Relaxed structures from a DFT study of the gas-phase ligand exchange WOCl4 + Al(CH3)3 → WO(CH3)Cl3 + Al(CH3)2Cl

They can include metastable forms and fragments. Learned potentials proposed many of the starting structures.

A free molecule (1 C, 3 Cl, 3 H, 1 O and 1 W atoms, singlet), relaxed in ωB97X-D3(BJ):
9
pbc="F F F"
W -0.621 -0.408 0.514
C 0.959 0.588 -0.533
H 0.682 0.613 -1.601
H 1.904 0.042 -0.426
H 1.076 1.618 -0.174
Cl 0.424 -2.273 -0.288
Cl -2.641 -1.392 0.053
Cl -1.624 1.634 0.339
O -0.16 -0.423 2.116

The products' complex (1 Al, 3 C, 4 Cl, 9 H, 1 O and 1 W atoms, singlet), relaxed in ωB97X-D3(BJ):
19
pbc="F F F"
W -0.902 -0.642 2.081
Cl 0.953 -1.271 0.511
Cl -0.984 1.438 0.395
Cl 0.822 0.567 2.994
Cl -2.687 0.348 3.003
O -0.811 -2.044 2.977
Al 0.805 0.679 -0.748
C 2.369 1.748 -0.334
H 2.491 1.893 0.751
H 3.289 1.272 -0.715
H 2.302 2.746 -0.799
C 0.234 0.116 -2.519
H 1.05 -0.4 -3.053
H -0.627 -0.572 -2.493
H -0.059 0.984 -3.134
C -1.902 -1.588 0.451
H -1.533 -2.61 0.306
H -2.944 -1.633 0.817
H -1.867 -1.032 -0.491

An intermediate (1 Al, 3 C, 4 Cl, 9 H, 1 O and 1 W atoms, singlet), relaxed in ωB97X-D3(BJ):
19
pbc="F F F"
W -1.108 0.966 1.881
Cl 1.06 1.431 2.403
Cl -2.909 0.396 0.61
Cl -1.724 3.15 1.978
Cl -0.389 -1.385 1.64
O -1.665 0.503 3.386
Al 0.369 -0.69 -0.411
C -0.717 -1.64 -1.722
H -0.517 -2.725 -1.69
H -1.798 -1.499 -1.561
H -0.49 -1.305 -2.75
C 2.31 -0.852 -0.332
H 2.749 -0.309 0.521
H 2.784 -0.461 -1.25
H 2.614 -1.909 -0.241
C -0.158 1.306 -0.424
H -0.731 1.187 -1.359
H -0.561 2.247 -0.018
H 0.882 1.589 -0.663

An intermediate (1 Al, 3 C, 4 Cl, 9 H, 1 O and 1 W atoms, singlet), relaxed in ωB97X-D3(BJ):
19
pbc="F F F"
W 0.079 -1.076 2.124
Cl 2.043 -2.049 2.667
Cl -1.855 0.083 1.175
Cl 0.767 1.007 2.758
Cl -0.615 -2.848 0.859
O -0.798 -1.438 3.494
Al -0.417 0.453 -0.615
C -0.152 2.384 -0.631
H 0.262 2.763 0.317
H 0.541 2.686 -1.436
H -1.102 2.917 -0.811
C 1.329 -0.468 -0.023
H 1.562 -0.044 -1.024
H 1.553 -1.532 -0.171
H 2.106 -0.006 0.6
C -1.202 -0.556 -2.086
H -2.206 -0.175 -2.342
H -0.588 -0.475 -3
H -1.307 -1.629 -1.856
